Relaxed structures: MgCd4O5

In MgCd4O5, one O atom in 20 (next to 4 Cd) was replaced by N or S. All runs used one cell of 40 atoms, in which the atoms and the lattice relaxed.

MgCd4O5 (I-4), relaxed in r2SCAN (VASP):
{"group": "I-4", "cell": {"a": 7.853, "c": 4.999}, "sites": [["Cd", "8g", 0.1031, 0.2945, 0.502], ["Mg", "2a", 0, 0, 0], ["O", "2c", 0, 0.5, 0.25], ["O", "8g", 0.0893, 0.8154, 0.7736]]}

MgCd4O5 (I-4), relaxed in vdW-DF2 (VASP):
{"group": "I-4", "cell": {"a": 8.073, "c": 5.13}, "sites": [["Cd", "8g", 0.1033, 0.2945, 0.5023], ["Mg", "2a", 0, 0, 0], ["O", "2c", 0, 0.5, 0.25], ["O", "8g", 0.0885, 0.817, 0.7755]]}

N substituting for O (next to 4 Cd) in MgCd4O5 (I-4), 1 in 20, spin-polarized, relaxed in r2SCAN (VASP):
{"group": "I-4", "cell": {"a": 11.08, "c": 10.053}, "sites": [["Cd", "8g", 0.05, 0.3443, 0.8748], ["Cd", "8g", 0.0511, 0.849, 0.1294], ["Cd", "8g", 0.0515, 0.845, 0.6248], ["Cd", "8g", 0.0519, 0.3472, 0.3775], ["Mg", "8g", 0.2477, 0.2497, 0.1238], ["N", "2a", 0, 0, 0], ["O", "2b", 0, 0, 0.5], ["O", "2c", 0, 0.5, 0.25], ["O", "2d", 0, 0.5, 0.75], ["O", "8g", 0.1123, 0.7054, 0.9899], ["O", "8g", 0.1128, 0.2034, 0.2408], ["O", "8g", 0.1129, 0.7002, 0.4888], ["O", "8g", 0.1139, 0.2037, 0.7349]]}

N substituting for O (next to 4 Cd) in MgCd4O5 (I-4), 1 in 20, spin-polarized, relaxed in PBEsol (VASP):
{"group": "I-4", "cell": {"a": 11.055, "c": 10.011}, "sites": [["Cd", "8g", 0.0499, 0.3447, 0.875], ["Cd", "8g", 0.0509, 0.85, 0.1283], ["Cd", "8g", 0.0513, 0.8454, 0.6251], ["Cd", "8g", 0.0517, 0.3472, 0.3772], ["Mg", "8g", 0.2477, 0.2498, 0.1238], ["N", "2a", 0, 0, 0], ["O", "2b", 0, 0, 0.5], ["O", "2c", 0, 0.5, 0.25], ["O", "2d", 0, 0.5, 0.75], ["O", "8g", 0.1116, 0.705, 0.9907], ["O", "8g", 0.1117, 0.203, 0.241], ["O", "8g", 0.112, 0.7004, 0.4896], ["O", "8g", 0.1133, 0.2033, 0.7362]]}

N substituting for O (next to 4 Cd) in MgCd4O5 (I-4), 1 in 20, spin-polarized, relaxed in vdW-DF2 (VASP):
{"group": "I-4", "cell": {"a": 11.402, "c": 10.31}, "sites": [["Cd", "8g", 0.0505, 0.3447, 0.8753], ["Cd", "8g", 0.051, 0.8479, 0.1294], ["Cd", "8g", 0.0514, 0.845, 0.6249], ["Cd", "8g", 0.0516, 0.3467, 0.3771], ["Mg", "8g", 0.2484, 0.2497, 0.1241], ["N", "2a", 0, 0, 0], ["O", "2b", 0, 0, 0.5], ["O", "2c", 0, 0.5, 0.25], ["O", "2d", 0, 0.5, 0.75], ["O", "8g", 0.1136, 0.705, 0.9884], ["O", "8g", 0.1141, 0.7012, 0.4874], ["O", "8g", 0.1144, 0.2036, 0.2394], ["O", "8g", 0.1148, 0.204, 0.7347]]}

S substituting for O (next to 4 Cd) in MgCd4O5 (I-4), 1 in 20, relaxed in r2SCAN (VASP):
{"group": "I-4", "cell": {"a": 11.186, "c": 10.049}, "sites": [["Cd", "8g", 0.0445, 0.3483, 0.3822], ["Cd", "8g", 0.0512, 0.3433, 0.8712], ["Cd", "8g", 0.0534, 0.8473, 0.6264], ["Cd", "8g", 0.0564, 0.8267, 0.1425], ["Mg", "8g", 0.2468, 0.7516, 0.8785], ["O", "2b", 0, 0, 0.5], ["O", "2c", 0, 0.5, 0.25], ["O", "2d", 0, 0.5, 0.75], ["O", "8g", 0.111, 0.6977, 0.9879], ["O", "8g", 0.1135, 0.2044, 0.73], ["O", "8g", 0.1149, 0.2092, 0.2445], ["O", "8g", 0.1175, 0.7019, 0.4925], ["S", "2a", 0, 0, 0]]}

S substituting for O (next to 4 Cd) in MgCd4O5 (I-4), 1 in 20, relaxed in PBEsol (VASP):
{"group": "I-4", "cell": {"a": 11.156, "c": 10.019}, "sites": [["Cd", "8g", 0.0446, 0.3484, 0.3817], ["Cd", "8g", 0.0512, 0.3439, 0.8717], ["Cd", "8g", 0.053, 0.8474, 0.6263], ["Cd", "8g", 0.0565, 0.8279, 0.1423], ["Mg", "8g", 0.2466, 0.7518, 0.8785], ["O", "2b", 0, 0, 0.5], ["O", "2c", 0, 0.5, 0.25], ["O", "2d", 0, 0.5, 0.75], ["O", "8g", 0.1101, 0.6976, 0.9889], ["O", "8g", 0.1129, 0.2048, 0.7309], ["O", "8g", 0.114, 0.2084, 0.245], ["O", "8g", 0.1165, 0.7019, 0.4929], ["S", "2a", 0, 0, 0]]}

S substituting for O (next to 4 Cd) in MgCd4O5 (I-4), 1 in 20, relaxed in vdW-DF2 (VASP):
{"group": "I-4", "cell": {"a": 11.501, "c": 10.323}, "sites": [["Cd", "8g", 0.0456, 0.3478, 0.3814], ["Cd", "8g", 0.0511, 0.3439, 0.8725], ["Cd", "8g", 0.0529, 0.8467, 0.6262], ["Cd", "8g", 0.0564, 0.8276, 0.142], ["Mg", "8g", 0.2471, 0.7513, 0.878], ["O", "2b", 0, 0, 0.5], ["O", "2c", 0, 0.5, 0.25], ["O", "2d", 0, 0.5, 0.75], ["O", "8g", 0.1126, 0.6985, 0.9871], ["O", "8g", 0.1146, 0.2054, 0.7301], ["O", "8g", 0.116, 0.2083, 0.2427], ["O", "8g", 0.118, 0.7023, 0.4904], ["S", "2a", 0, 0, 0]]}
